Relaxed crystal structures

PdTe (P63/mmc), relaxed in revTPSS:
{"group": "P6_3/mmc", "cell": {"a": 4.164, "c": 5.618}, "sites": [["Pd", "2a", 0, 0, 0], ["Te", "2c", "1/3", "2/3", 0.25]]}

Pd3Te2 (Cmcm), relaxed in revTPSS:
{"group": "Cmcm", "cell": {"a": 3.869, "b": 12.424, "c": 7.965}, "sites": [["Pd", "4c", 0, 0.4698, 0.25], ["Pd", "8f", 0, 0.334, 0.5649], ["Te", "4a", 0, 0, 0], ["Te", "4c", 0, 0.2585, 0.25]]}

Pd3Te2 (R32), relaxed in revTPSS:
{"group": "R32", "cell": {"a": 6.746, "c": 7.899}, "sites": [["Pd", "9d", 0.2423, 0, 0], ["Te", "6c", 0, 0, 0.2685]]}

Pd3Te4 (P-3m1), relaxed in r2SCAN:
{"group": "P-3m1", "cell": {"a": 4.131, "c": 10.924}, "sites": [["Pd", "1a", 0, 0, 0], ["Pd", "2c", 0, 0, 0.2679], ["Te", "2d", "1/3", "2/3", 0.1357], ["Te", "2d", "1/3", "2/3", 0.6097]]}
